Relaxed surfaces of LaFe9Si4 (I4/mcm)

Miller indices refer to the conventional cell with roughly a = 7.9 Å, c = 11.6 Å. A slab's termination, or an adsorbate's site, needn't be the most stable one. Unless it was free, the lattice is the bulk crystal's, which may come from another functional.

A (112) slab (54 Fe, 6 La and 24 Si atoms, net moment 136.7 μB), relaxed in r2SCAN with the first 34 atoms held:
84
Lattice="8.1562 0 0 0 11.3876 0 0 0 27.8703" pbc="T T F"
Si 0.437 8.541 11.419
La 2.091 0 11.897
Fe 6.169 2.847 11.897
La 2.091 5.694 11.897
Fe 6.169 8.541 11.897
Fe 0.414 2.847 12.413
Si 3.744 8.541 12.374
Fe 5.24 6.488 12.849
Fe 5.24 10.594 12.849
Si 7.173 0.813 12.876
Si 7.173 4.881 12.876
Fe 7.658 7.234 13.349
Fe 7.658 9.848 13.349
Fe 4.736 1.517 13.367
Fe 4.736 4.177 13.367
Si 2.61 2.847 13.538
Fe 1.617 8.541 13.585
Fe 6.746 2.847 14.285
Si 5.753 8.541 14.332
Fe 0.704 1.54 14.521
Fe 0.704 4.154 14.521
Fe 3.627 7.211 14.504
Fe 3.627 9.871 14.504
Fe 3.122 0.794 15.021
Fe 3.122 4.9 15.021
Si 1.19 6.507 14.994
Si 1.19 10.575 14.994
Si 4.618 2.847 15.496
Fe 7.948 8.541 15.457
La 6.272 0 15.974
Fe 2.194 2.847 15.974
La 6.272 5.694 15.974
Fe 2.194 8.541 15.974
Si 7.926 2.847 16.451
Fe 1.921 8.632 7.754
La 6.125 0.066 8.089
Si 7.795 2.811 8.415
Fe 4.235 8.55 8.439
Fe 1.112 0.849 8.783
Fe 1.103 4.828 8.809
Si 2.824 6.56 8.785
Si 2.924 10.622 8.783
Fe 3.505 1.583 9.318
Fe 3.462 4.225 9.296
Fe 0.533 7.282 9.253
Fe 0.579 9.878 9.296
Si 6.563 8.595 9.398
Fe 5.62 2.856 9.508
Si 1.564 2.837 10.199
Fe 2.533 8.56 10.232
Fe 7.621 4.184 10.43
Fe 4.657 7.164 10.392
Fe 4.641 9.854 10.447
Fe 7.638 1.481 10.466
Fe 7.07 6.515 10.899
Si 5.175 0.814 10.957
Si 5.178 4.867 10.97
Fe 7.098 10.583 10.962
Fe 3.752 2.86 11.339
Fe 4.587 8.528 16.515
Fe 1.242 0.803 16.943
Si 3.185 6.515 16.908
Si 3.184 10.572 16.929
Fe 1.277 4.864 17
Fe 3.711 1.539 17.419
Fe 0.736 7.21 17.443
Fe 0.737 9.883 17.403
Fe 3.681 4.223 17.493
Si 6.782 8.552 17.605
Fe 5.88 2.839 17.7
Fe 2.722 8.509 18.393
Si 1.817 2.806 18.493
Fe 7.787 1.544 18.593
Fe 7.818 4.093 18.606
Fe 4.886 7.173 18.576
Fe 4.847 9.82 18.568
Si 5.467 0.78 19.02
Si 5.54 4.849 19.023
Fe 7.222 10.557 19.025
Fe 7.249 6.571 19.086
Fe 4.209 2.819 19.397
Si 0.511 8.585 19.494
La 2.221 11.301 19.787
Fe 6.196 8.557 20.075

A (321) slab (90 Fe, 10 La and 40 Si atoms, net moment 228.2 μB), relaxed in r2SCAN with the first 56 atoms held:
140
Lattice="8.1562 0 0 -3.562 21.1642 0 0 0 27.7737" pbc="T T F"
Si 1.985 16.854 11.795
Fe 0.911 12.758 12.007
Fe 4.18 17.938 12.097
Si 1.19 4.728 12.207
Fe -1.575 18.435 12.236
Si -0.777 10.978 12.265
Fe 0.827 18.932 12.375
Fe 7.658 2.948 12.465
Si 3.198 6.614 12.734
Si 3.023 20.016 12.678
Fe 3.627 4.066 12.753
La 2.297 9.816 12.785
Fe 3.89 15.556 12.789
Fe 3.329 13.039 12.861
Fe -0.997 20.735 12.879
Fe -0.141 16.661 13.122
Si 0.437 0.738 13.205
Fe 6.169 1.197 13.333
Fe -0.852 8.685 13.293
Fe 1.472 14.873 13.373
Si 3.744 1.657 13.461
Fe 0.761 6.897 13.544
Fe 1.617 2.824 13.787
Fe 5.447 10.52 13.805
Fe 4.886 8.003 13.877
La -1.678 13.743 13.881
Si -2.579 16.945 13.932
Fe -3.008 19.493 13.913
Si 5.753 3.543 13.988
Fe 1.117 20.611 14.201
Fe -0.208 4.626 14.291
Fe 2.194 5.124 14.43
Si 1.396 12.581 14.401
Si -0.57 18.831 14.459
Fe 4.596 5.621 14.569
Fe -0.291 10.801 14.658
Si 6.791 6.704 14.871
Fe 3.834 11.919 14.947
Si 3.405 14.467 14.928
Fe 7.658 2.244 14.982
La 2.504 17.669 14.978
Fe 2.771 7.424 15.072
Fe 3.535 20.892 15.054
Fe 3.627 3.35 15.315
Si 0.643 8.591 15.398
Fe 6.375 9.05 15.527
Fe -0.646 16.538 15.487
Fe 5.24 1.562 15.567
Si 3.951 9.51 15.655
Fe 0.967 14.75 15.738
Fe 1.823 10.677 15.981
Fe -2.503 18.373 15.999
La 2.091 0.431 16.075
Si 1.19 3.633 16.126
Fe 0.761 6.182 16.106
Fe 5.092 15.856 16.071
Si 5.481 10.193 7.934
Fe 3.733 8.344 8.17
Fe -0.35 9.438 8.438
Si -0.855 11.918 8.397
Fe 6.667 5.217 8.747
Fe 2.132 6.495 8.755
Si 4.498 6.108 8.862
Fe 3.272 14.192 8.951
Si -0.142 7.089 9.241
Fe 4.966 12.267 9.234
Fe 5.843 8.14 9.34
Fe 1.557 15.948 9.415
Fe 4.759 3.797 9.507
Fe 0.895 13.433 9.455
Si 5.271 1.419 9.594
Si 1.758 8.867 9.63
La 2.523 19.295 9.667
Fe 0.669 4.868 9.901
Fe 3.927 10.056 9.879
Si 7.077 3.137 10.064
Fe -1.763 10.498 10.118
Fe 0.688 11.041 10.131
Si -2.605 18.111 10.074
Fe 3.904 16.272 10.249
Si 2.83 12.17 10.522
Si -0.626 19.895 10.546
La 2.126 1.926 10.601
Fe 3.088 5.18 10.64
Fe 3.667 7.66 10.569
Fe -0.149 17.435 10.557
Fe -1.199 12.906 10.654
Fe -0.328 8.789 10.98
Si 4.808 14.034 11.042
Fe 7.091 0.855 11.11
Fe 2.394 14.519 11.105
Fe 1.305 6.976 11.187
Si -0.001 14.99 11.276
Fe -2.987 20.216 11.313
Fe -2.127 16.118 11.527
Fe 5.215 2.701 11.641
Fe 4.703 0.173 11.669
La 6.261 5.894 11.731
Si 5.358 9.054 11.735
Fe 4.944 11.623 11.715
Si 5.934 11.392 16.167
Fe 4.904 7.329 16.391
Fe -0.002 12.468 16.483
Fe 2.4 12.98 16.611
Si 1.637 20.448 16.632
Si 3.261 5.566 16.702
Fe 4.812 13.478 16.737
Fe -0.065 18.677 16.879
Si -1.147 14.563 17.03
La 6.26 4.33 17.103
Si 7.096 1.124 17.162
Fe -0.306 10.089 17.173
Fe 4.031 19.824 17.223
Fe -0.849 7.593 17.27
Fe 2.958 15.273 17.317
Fe 3.822 11.184 17.542
Si 0.844 16.426 17.57
Fe 3.036 3.308 17.662
Fe -1.574 16.894 17.726
Fe 5.486 9.369 17.758
Si 4.151 17.362 17.796
Fe 4.663 1.4 17.876
Fe 0.697 2.485 18.048
Fe 1.261 5.004 18.145
La 2.305 8.35 18.099
Fe 2.006 18.559 18.223
Si 1.439 11.492 18.321
Fe 0.985 13.975 18.297
Si -1.993 19.232 18.333
Fe 5.081 15.132 18.597
Fe 0.109 20.413 18.701
Si 3.432 13.272 18.776
Fe 0.522 0.143 18.886
Si 2.586 1.414 19.018
Fe 2.535 20.884 19.005
La -1.692 12.218 19.137
Fe -0.731 15.464 19.41
Fe -0.088 17.951 19.36
Fe 3.99 19.096 19.612
Fe -2.445 17.214 19.871

A (213) slab (72 Fe, 8 La and 32 Si atoms, net moment 184.7 μB), relaxed in r2SCAN with the first 42 atoms held:
112
Lattice="8.1562 0 0 3.9749 17.5612 0 0 0 26.1332" pbc="T T F"
La 6.066 11.55 11.125
Si 4.412 14.43 11.321
Fe 11.072 16.537 11.336
Fe 7.602 1.343 11.369
Si 1.572 2.677 11.511
Fe 8.71 7.146 11.585
Si 5.164 0.545 11.683
Fe 10.144 14.319 11.785
Si 2.992 10.532 11.888
Fe 7.602 3.931 11.986
Si 6.585 8.4 12.06
Fe 8.71 9.733 12.202
Fe 9.215 12.101 12.235
Si 7.719 14.208 12.25
La 6.066 17.088 12.446
Fe 3.767 2.416 12.605
Si 5.164 4.502 12.627
Fe 4.679 6.9 12.713
Fe 2.565 8.226 12.786
Fe 3.477 12.71 12.895
Fe 7.097 6.058 13.026
Fe 6.169 2.296 13.107
Fe 9.215 16.095 13.188
Fe 4.679 9.443 13.32
Fe 5.592 13.927 13.428
Fe 3.477 15.253 13.501
Si 7.173 0.09 13.587
Fe 8.571 2.176 13.61
La 2.091 5.065 13.768
Si 8.593 7.945 13.965
Fe 7.097 10.052 13.979
Fe 7.602 12.42 14.012
Fe 4.736 0.661 14.228
Si 9.728 13.753 14.155
Si 5.164 11.621 14.326
Fe 6.169 7.834 14.429
Si 7.173 4.047 14.532
Fe 7.602 15.008 14.63
Si 2.61 1.915 14.703
Fe 4.736 3.248 14.846
Fe 5.24 5.616 14.879
Si 3.744 7.723 14.893
Fe 5.874 15.427 7.772
Fe 4.994 11.558 8.032
Fe 8.807 4.851 8.213
Fe 9.522 9.36 8.21
Si 6.771 13.21 8.287
Fe 8.198 15.165 8.442
Fe 7.393 10.93 8.497
La 6.152 0.464 8.687
Fe 2.981 5.37 8.729
Fe 3.432 7.962 8.741
Si 4.458 3.392 8.77
Si 5.523 9.287 8.819
Fe 4.501 13.782 8.939
Fe 2.079 3.11 8.975
Si 9.197 7.047 9.041
Fe 3.383 10.382 9.347
Si 6.869 17.029 9.293
Si 10.508 14.954 9.352
Fe 4.531 16.209 9.565
Fe 1.089 0.994 9.667
Si 7.823 3.098 9.659
Fe 7.692 8.903 9.849
La 6.158 6.006 9.866
Fe 8.619 13.314 9.98
Si 9.147 10.972 10.079
Fe 3.496 1.612 10.214
Fe 6.505 14.723 10.199
Fe 2.899 12.581 10.304
Fe 9.252 4.987 10.534
Fe 10.123 8.779 10.48
Fe 8.615 15.934 10.686
Fe 5.621 2.853 10.794
Fe 3.459 4.167 10.832
Si 2.98 6.582 10.956
Fe 4.406 8.647 10.963
La 10.246 10.584 15.015
Fe 3.753 13.508 15.244
Si 5.175 15.574 15.257
Fe 0.725 0.429 15.385
Fe 6.714 1.735 15.418
Fe 7.692 6.222 15.518
Fe 6.194 13.377 15.73
Fe 7.063 17.165 15.683
Fe 5.218 9.562 15.936
Fe 0.683 2.974 15.998
Fe 1.698 7.405 16.068
Si 7.161 11.179 16.13
Fe 7.669 8.837 16.233
La 10.154 16.151 16.349
Fe 8.628 13.251 16.361
Fe 3.08 3.597 16.519
Si 4.509 1.499 16.554
Fe 3.631 5.941 16.643
Si 1.313 5.132 16.889
Si 5.821 7.207 16.874
Fe 4.786 11.791 16.859
Si 7.117 15.109 17.173
Fe 2.105 1.488 17.251
Fe 3.644 8.345 17.269
Si 7.877 1.196 17.448
Si 10.795 12.862 17.388
La 6.198 4.1 17.514
Fe 4.727 14.194 17.468
Fe 5.177 16.785 17.482
Fe 8.178 6.981 17.732
Fe 8.925 11.241 17.69
Si 9.534 8.968 17.852
Fe 6.801 12.802 18.003
Fe 7.508 17.304 18.004
Fe 3.16 10.583 18.13

A (102) slab (90 Fe, 10 La and 40 Si atoms, net moment 227.3 μB), relaxed in r2SCAN with the first 48 atoms held:
140
Lattice="8.0523 0 0 0 19.894 0 0 0 27.4586" pbc="T T F"
Si 6.614 2.157 11.697
Fe 2.392 9.702 11.706
Si 1.438 12.104 11.697
Fe 5.66 19.649 11.706
Si 2.588 7.198 11.79
Si 5.465 17.145 11.79
Fe 4.537 8.794 12.365
Fe 3.515 18.741 12.365
Fe 0.924 2.139 12.547
Fe 7.128 12.086 12.547
Fe 3.102 4.888 12.628
Fe 4.95 14.835 12.628
Fe 0.511 8.18 12.81
Fe 7.541 18.127 12.81
Si 6.614 9.775 13.386
Si 1.438 19.722 13.386
Si 5.465 4.869 13.479
Fe 6.418 7.271 13.47
Si 2.588 14.816 13.479
Fe 1.634 17.218 13.47
Fe 7.128 0.643 13.633
Fe 0.924 10.589 13.633
La 4.026 1.884 13.77
Fe 4.026 6.857 13.77
La 4.026 11.831 13.77
Fe 4.026 16.804 13.77
Fe 7.128 3.125 13.907
Fe 0.924 13.072 13.907
Fe 1.634 6.443 14.07
Si 2.588 8.845 14.061
Fe 6.418 16.39 14.07
Si 5.465 18.792 14.061
Si 1.438 3.939 14.153
Si 6.614 13.886 14.153
Fe 7.541 5.534 14.729
Fe 0.511 15.481 14.729
Fe 4.95 8.827 14.911
Fe 3.102 18.773 14.911
Fe 0.924 1.628 14.992
Fe 7.128 11.575 14.992
Fe 3.515 4.92 15.174
Fe 4.537 14.867 15.174
Si 5.465 6.516 15.75
Si 2.588 16.463 15.75
Si 6.614 1.61 15.842
Fe 5.66 4.012 15.833
Si 1.438 11.557 15.842
Fe 2.392 13.959 15.833
Fe 0.695 8.457 7.915
Fe 4.975 1.551 8.102
Fe 7.409 4.828 8.109
Fe 3.071 11.473 8.072
Fe 0.611 14.751 8.119
Si 1.28 6.242 8.669
Si 2.585 1.501 8.771
Fe 1.543 3.868 8.818
Si 5.452 11.455 8.771
Fe 6.503 13.833 8.843
Si 6.819 16.187 8.782
Fe 4.008 3.57 8.863
Fe 4.041 13.487 8.853
Fe 7.085 7.111 9.043
Fe 1.008 17.014 9.14
La 4.042 8.476 9.161
Fe 7.071 9.671 9.199
La 4.014 18.432 9.181
Fe 0.905 19.608 9.164
Si 5.415 5.437 9.335
Si 2.632 15.337 9.335
Fe 6.385 3.071 9.367
Si 1.42 10.388 9.391
Fe 1.671 12.99 9.371
Si 6.594 0.499 9.475
Fe 0.494 2.083 9.987
Fe 7.566 12.028 9.983
Fe 3.049 5.42 10.135
Fe 4.988 15.356 10.133
Fe 7.15 18.097 10.163
Fe 0.912 8.089 10.259
Fe 3.521 11.452 10.442
Fe 4.507 1.53 10.459
Si 2.581 3.083 10.976
Si 5.462 13.024 10.975
Fe 2.376 0.579 11.122
Fe 5.668 10.531 11.127
Fe 4.902 3.907 11.214
Si 6.613 8.14 11.166
Fe 3.146 13.844 11.218
Si 1.427 18.095 11.179
Fe 8.04 0.16 11.403
Fe 0.018 10.111 11.402
La 8.031 5.142 11.481
Fe 4.948 6.389 11.521
La 0.031 15.087 11.509
Fe 3.088 16.335 11.509
Fe 3.087 7.317 16.023
La 0.032 8.567 16.037
Fe 4.974 17.284 16.047
La 8.033 18.525 16.029
Fe 8.05 3.608 16.122
Fe 0.013 13.552 16.135
Fe 3.148 9.808 16.324
Fe 4.915 19.774 16.311
Fe 2.395 3.185 16.399
Si 1.427 5.553 16.366
Fe 5.677 13.132 16.416
Si 6.623 15.507 16.354
Si 2.59 0.701 16.547
Si 5.475 10.624 16.565
Fe 3.547 12.186 17.074
Fe 4.522 2.219 17.164
Fe 7.135 5.54 17.388
Fe 4.993 8.288 17.405
Fe 0.895 15.502 17.373
Fe 3.105 18.299 17.425
Fe 0.473 1.669 17.529
Fe 7.563 11.629 17.552
Si 6.578 3.206 18.021
Fe 6.381 0.732 18.143
Si 1.457 13.216 18.066
Si 2.641 8.293 18.206
Fe 1.673 10.646 18.171
Si 5.423 18.324 18.228
Fe 0.877 4.036 18.372
La 4.006 5.2 18.373
Fe 1.002 6.623 18.41
Fe 7.143 13.995 18.373
La 4.031 15.185 18.354
Fe 7.043 16.615 18.38
Fe 4.034 0.358 18.694
Si 2.532 2.286 18.708
Fe 6.514 9.827 18.701
Fe 4.048 10.155 18.675
Si 1.271 17.413 18.734
Fe 1.574 19.789 18.678
Si 6.816 7.466 18.761
Si 5.469 12.211 18.765
Fe 0.621 8.882 19.422
Fe 3.084 12.172 19.435
Fe 7.489 18.839 19.376

A (310) slab (90 Fe, 10 La and 40 Si atoms, net moment 226.3 μB), relaxed in r2SCAN with the first 52 atoms held:
140
Lattice="11.6796 0 0 -5.8398 12.7318 0 0 0 28.2048" pbc="T T F"
Fe -2.08 5.781 11.807
Fe 2.08 5.781 11.807
Fe 0 0.835 11.943
La 2.92 2.546 11.911
La 8.76 2.546 11.911
Fe 0 4.258 11.879
Fe -3.759 12.043 12.015
Fe 3.759 12.043 12.015
Si 4.437 9.639 12.275
Si 7.242 9.639 12.275
Si 4.437 5.456 12.457
Si 7.242 5.456 12.457
Fe -2.08 10.29 12.6
Fe 2.08 10.29 12.6
Fe 5.84 7.607 12.746
Fe 5.84 1.158 12.913
Fe 0 6.637 13.069
Fe 0 11.459 13.184
Fe 5.84 11.459 13.184
Fe 5.84 3.548 13.299
Fe 0 9.027 13.456
Fe 0 2.578 13.623
Fe -2.08 12.628 13.769
Fe 2.08 12.628 13.769
Si -1.403 4.729 13.911
Si 1.403 4.729 13.911
Si 1.403 0.546 14.094
Si 10.277 0.546 14.094
Fe 5.84 9.351 14.426
Fe -3.759 10.874 14.353
Fe 3.759 10.874 14.353
Fe 5.84 5.927 14.489
La -2.92 7.639 14.457
La 2.92 7.639 14.457
Fe 3.759 4.404 14.562
Fe 7.92 4.404 14.562
Si 4.437 2 14.821
Si 7.242 2 14.821
Si -1.403 10.549 15.004
Si 1.403 10.549 15.004
Fe 2.08 2.651 15.146
Fe 9.599 2.651 15.146
Fe 0 12.7 15.292
Fe 0 6.251 15.459
Fe 5.84 11.73 15.615
Fe 0 3.82 15.731
Fe 5.84 3.82 15.731
Fe 0 8.641 15.846
Fe 0 1.388 16.002
Fe 5.84 7.671 16.169
Fe -2.08 4.989 16.315
Fe 2.08 4.989 16.315
Fe 0 1.48 7.932
Fe 0 3.745 7.949
Fe 5.84 1.141 8.021
Fe 5.84 9.351 8.226
Fe 0 6.269 8.272
Fe 5.84 11.77 8.443
Fe 5.84 5.181 8.561
Fe 2.14 2.572 8.744
Fe 9.54 2.572 8.744
Si 4.446 7.38 8.885
Si 7.233 7.38 8.885
Si 4.553 3.037 9.034
Si 7.127 3.037 9.034
Fe 3.804 0.707 9.298
Fe 7.876 0.707 9.298
Fe 0 11.86 9.32
Fe 0 8.515 9.405
La -2.95 10.18 9.4
La 2.95 10.18 9.4
Fe -2.092 6.971 9.475
Fe 2.092 6.971 9.475
Si -1.372 4.577 9.788
Si 1.372 4.577 9.788
Si 1.392 0.459 9.882
Si 10.287 0.459 9.882
Fe 3.741 5.143 9.944
Fe 7.939 5.143 9.944
Fe 0 2.513 10.182
Fe 5.84 1.497 10.521
Fe 5.84 8.76 10.461
Fe 5.84 6.302 10.611
Fe 0 6.431 10.613
Fe 5.84 11.18 10.696
Fe 5.84 3.935 10.941
Fe 0 10.219 11.078
Fe 3.747 7.508 11.24
Fe 7.932 7.508 11.24
Si -1.41 12.339 11.379
Si 1.41 12.339 11.379
Si -1.414 8.191 11.581
Si 1.414 8.191 11.581
Si -4.393 9.842 16.46
Si 4.393 9.842 16.46
Si 4.451 5.628 16.652
Si 7.228 5.628 16.652
Fe 5.84 1.677 16.966
Fe 3.775 3.21 16.97
Fe 7.904 3.21 16.97
Fe 0 10.998 17.009
La -2.906 12.726 16.967
La 2.906 12.726 16.967
Fe -2.062 9.476 17.121
Fe 2.062 9.476 17.121
Si -1.381 7.116 17.342
Si 1.381 7.116 17.342
Si 1.407 2.966 17.512
Si 10.273 2.966 17.512
Fe 3.769 7.771 17.705
Fe 7.911 7.771 17.705
Fe 0 5.071 17.861
Fe 5.84 11.439 17.952
Fe 5.84 4.067 18.186
Fe 5.84 9.064 18.228
Fe 0 1.227 18.517
Fe 5.84 6.528 18.539
Fe 0 8.839 18.475
Fe 0 12.724 18.797
Fe -3.722 10.239 18.95
Fe 3.722 10.239 18.95
Si 4.556 2.06 19.037
Si 7.124 2.06 19.037
Si -1.318 10.717 19.074
Si 1.318 10.717 19.074
Fe 2.185 1.893 19.442
Fe 9.495 1.893 19.442
La 2.982 5.151 19.403
La 8.698 5.151 19.403
Fe 0 6.72 19.544
Fe -2.132 8.372 19.456
Fe 2.132 8.372 19.456
Fe 0 3.438 19.586
Si -4.592 12.369 19.842
Si 4.592 12.369 19.842
Si 4.558 8.094 20.026
Si 7.122 8.094 20.026
Fe -2.255 12.666 19.957
Fe 2.255 12.666 19.957
Fe 5.84 10.28 20.288

A (321) slab (90 Fe, 10 La and 40 Si atoms, net moment 228.7 μB), relaxed in r2SCAN with the first 63 atoms held:
140
Lattice="8.1562 0 0 -3.562 21.1642 0 0 0 28.9279" pbc="T T F"
Fe 5.24 2.667 12.207
Fe -2.152 16.135 12.189
Fe 4.679 0.15 12.279
La 6.272 5.89 12.283
Si 5.371 9.092 12.334
Fe 4.942 11.64 12.314
Si 1.985 16.854 12.39
Fe 0.911 12.758 12.603
Fe 4.18 17.938 12.693
Si 1.19 4.728 12.802
Fe -1.575 18.435 12.831
Si -0.777 10.978 12.861
Fe 0.827 18.932 12.97
Fe 7.658 2.948 13.06
Fe 3.627 4.066 13.348
Si 3.198 6.614 13.329
Si 3.023 20.016 13.273
La 2.297 9.816 13.38
Fe 3.89 15.556 13.384
Fe 3.329 13.039 13.456
Fe -0.997 20.735 13.474
Fe -0.141 16.661 13.717
Si 0.437 0.738 13.8
Fe 6.169 1.197 13.928
Fe -0.852 8.685 13.888
Fe 1.472 14.873 13.968
Si 3.744 1.657 14.057
Fe 0.761 6.897 14.139
Fe 1.617 2.824 14.383
Fe 5.447 10.52 14.401
Fe 4.886 8.003 14.472
La -1.678 13.743 14.477
Si -2.579 16.945 14.527
Fe -3.008 19.493 14.508
Si 5.753 3.543 14.584
Fe 1.117 20.611 14.796
Fe -0.208 4.626 14.886
Fe 2.194 5.124 15.025
Si 1.396 12.581 14.996
Si -0.57 18.831 15.054
Fe 4.596 5.621 15.164
Fe -0.291 10.801 15.254
Si 6.791 6.704 15.467
Fe 3.834 11.919 15.542
Si 3.405 14.467 15.523
Fe 7.658 2.244 15.578
La 2.504 17.669 15.573
Fe 3.535 20.892 15.649
Fe 2.771 7.424 15.667
Fe 3.627 3.35 15.911
Si 0.643 8.591 15.993
Fe 6.375 9.05 16.122
Fe -0.646 16.538 16.082
Fe 5.24 1.562 16.162
Si 3.951 9.51 16.25
Fe 0.967 14.75 16.333
Fe 1.823 10.677 16.576
Fe -2.503 18.373 16.594
La 2.091 0.431 16.67
Si 1.19 3.633 16.721
Fe 0.761 6.182 16.702
Fe 5.092 15.856 16.666
Si 5.959 11.396 16.777
Fe 1.334 8.162 7.947
Si 5.447 10.206 8.539
Fe 3.71 8.342 8.729
Fe -0.374 9.502 9.045
Si -0.875 12.018 8.985
La -1.676 15.204 9.218
Fe 6.676 5.262 9.323
Fe 2.178 6.471 9.363
Si 4.523 6.145 9.476
Fe 3.316 14.213 9.53
Si -0.12 7.138 9.744
Fe 4.957 12.343 9.782
Fe 5.84 8.175 9.962
Fe 1.495 15.904 9.99
Fe 0.9 13.451 10.06
Fe 4.772 3.837 10.159
Si 1.777 8.922 10.235
Fe 0.65 4.901 10.486
Fe 3.921 10.085 10.46
Si 7.069 3.17 10.635
Si -2.484 18.037 10.627
Fe 6.371 10.545 10.702
Fe 0.67 11.063 10.739
Fe 3.902 16.277 10.848
Si 2.837 12.183 11.106
Fe 3.677 7.682 11.172
Fe -0.149 17.402 11.153
Si -0.673 19.922 11.158
La 2.085 1.969 11.279
Fe 3.103 5.184 11.255
Fe -1.181 12.873 11.296
Fe -0.327 8.807 11.542
Si 4.822 14.03 11.641
Fe 7.038 0.954 11.697
Fe 2.397 14.524 11.695
Fe 1.297 6.988 11.753
Si -0.018 14.98 11.895
Fe -3.038 20.15 11.923
Fe 4.901 7.311 16.988
Fe -0.033 12.494 17.139
Fe 2.404 12.981 17.194
Si 1.623 20.458 17.241
Si 3.264 5.523 17.254
Fe 4.847 13.441 17.401
Fe -0.086 18.681 17.457
Si 7.062 1.089 17.748
La 6.217 4.346 17.688
Si -1.138 14.59 17.655
Fe -0.881 7.626 17.837
Fe -0.285 10.101 17.785
Fe 2.992 15.265 17.836
Fe 4.033 19.811 17.816
Fe 3.841 11.224 18.127
Si 0.841 16.438 18.142
Fe 3.033 3.296 18.272
Fe 5.477 9.321 18.334
Fe -1.586 16.899 18.342
Si 4.134 17.363 18.371
Fe 4.646 1.433 18.47
Fe 0.663 2.38 18.568
La 2.287 8.343 18.669
Fe 2 18.566 18.739
Si 1.488 11.501 18.885
Fe 0.99 14.023 18.903
Si -1.987 19.225 18.952
Fe 5.079 15.147 19.2
Si 3.322 13.358 19.406
Fe 0.135 20.426 19.382
Fe 0.496 0.11 19.499
Si 2.589 1.385 19.616
Fe 2.562 20.971 19.645
Fe -0.092 17.947 19.963
Fe -0.672 15.51 20.051
Fe 3.908 19.038 20.209
Fe -2.484 17.213 20.517
La 2.478 16.132 20.809
Si 1.626 19.232 21.004

A (102) slab (90 Fe, 10 La and 40 Si atoms, net moment 227.3 μB), relaxed in r2SCAN:
140
Lattice="8.0523 0 0 0 19.894 0 0 0 27.3779" pbc="T T F"
Fe 7.142 4.797 8.021
Fe 4.674 8.075 8.037
Fe 0.911 14.744 8.021
Fe 3.378 18.022 8.037
Si 1.475 4.767 8.696
Si 2.822 9.499 8.687
Si 6.578 14.714 8.696
Si 5.231 19.446 8.687
Fe 0.054 6.817 8.77
Fe 2.518 7.142 8.751
Fe 7.998 16.764 8.77
Fe 5.535 17.089 8.751
Fe 2.999 0.388 9.073
La 0.02 1.809 9.102
Fe 3.139 2.974 9.085
Fe 5.053 10.335 9.073
La 8.032 11.756 9.102
Fe 4.913 12.921 9.085
Si 6.689 8.662 9.248
Si 1.364 18.609 9.248
Fe 5.736 6.315 9.287
Fe 2.316 16.262 9.287
Si 5.52 3.748 9.397
Si 2.533 13.695 9.397
Fe 3.575 5.346 9.904
Fe 4.477 15.293 9.904
Fe 0.994 8.692 10.04
Fe 7.059 18.639 10.04
Fe 4.928 1.458 10.067
Fe 3.124 11.405 10.067
Fe 7.611 4.785 10.386
Fe 0.442 14.732 10.386
Si 1.484 6.348 10.883
Si 6.568 16.295 10.883
Fe 1.685 3.841 11.045
Fe 6.367 13.788 11.045
Si 2.614 1.468 11.122
Fe 7.212 7.169 11.122
Si 5.438 11.415 11.122
Fe 0.84 17.116 11.122
Fe 4.074 3.422 11.314
Fe 3.978 13.369 11.314
La 4.084 8.401 11.422
Fe 7.128 9.666 11.423
La 3.968 18.348 11.422
Fe 0.924 19.613 11.423
Fe 6.455 3.026 11.647
Si 5.528 5.409 11.629
Fe 1.597 12.973 11.647
Si 2.524 15.356 11.629
Si 6.593 0.537 11.679
Si 1.459 10.484 11.679
Fe 0.521 2.116 12.303
Fe 7.531 12.063 12.303
Fe 3.146 5.4 12.456
Fe 0.96 8.158 12.515
Fe 4.906 15.347 12.456
Fe 7.092 18.105 12.515
Fe 4.563 1.519 12.741
Fe 3.489 11.466 12.741
Si 2.622 3.093 13.295
Si 5.43 13.04 13.295
Fe 2.391 0.587 13.426
Si 6.65 8.12 13.372
Fe 5.662 10.534 13.426
Si 1.403 18.067 13.372
Fe 4.985 3.906 13.54
Fe 3.067 13.853 13.54
Fe 0 0.169 13.689
La 0.052 5.143 13.689
Fe 0 10.116 13.689
La 8.001 15.09 13.689
Fe 4.985 6.379 13.838
Fe 3.067 16.326 13.838
Si 6.65 2.166 14.006
Fe 2.391 9.698 13.952
Si 1.403 12.113 14.006
Fe 5.662 19.645 13.952
Si 2.622 7.193 14.083
Si 5.43 17.14 14.083
Fe 4.563 8.767 14.637
Fe 3.489 18.714 14.637
Fe 0.96 2.127 14.863
Fe 3.146 4.885 14.922
Fe 7.092 12.074 14.863
Fe 4.906 14.832 14.922
Fe 0.521 8.17 15.075
Fe 7.531 18.117 15.075
Si 5.528 4.877 15.749
Fe 6.455 7.259 15.731
Si 6.593 9.748 15.699
Si 2.524 14.824 15.749
Fe 1.597 17.206 15.731
Si 1.459 19.695 15.699
Fe 7.128 0.619 15.955
La 4.084 1.885 15.956
Fe 0.924 10.566 15.955
La 3.968 11.832 15.956
Fe 4.074 6.864 16.064
Fe 3.978 16.811 16.064
Fe 7.212 3.116 16.256
Fe 1.685 6.445 16.333
Si 2.614 8.817 16.256
Fe 0.84 13.063 16.256
Fe 6.367 16.392 16.333
Si 5.438 18.764 16.256
Si 1.484 3.937 16.495
Si 6.568 13.884 16.495
Fe 7.611 5.5 16.991
Fe 0.442 15.447 16.991
Fe 0.994 1.593 17.338
Fe 4.928 8.828 17.311
Fe 7.059 11.54 17.338
Fe 3.124 18.775 17.311
Fe 3.575 4.94 17.474
Fe 4.477 14.887 17.474
Si 5.52 6.537 17.981
Si 2.533 16.484 17.981
Si 6.689 1.624 18.129
Fe 5.736 3.97 18.091
Si 1.364 11.571 18.129
Fe 2.316 13.917 18.091
Fe 3.139 7.311 18.293
La 0.02 8.476 18.276
Fe 2.999 9.898 18.305
Fe 4.913 17.258 18.293
La 8.032 18.423 18.276
Fe 5.053 19.845 18.305
Fe 2.518 3.144 18.626
Fe 0.054 3.469 18.608
Fe 5.535 13.091 18.626
Fe 7.998 13.416 18.608
Si 2.822 0.787 18.691
Si 1.475 5.519 18.682
Si 5.231 10.734 18.691
Si 6.578 15.466 18.682
Fe 4.674 2.211 19.341
Fe 3.378 12.158 19.341
Fe 7.142 5.489 19.357
Fe 0.911 15.436 19.357
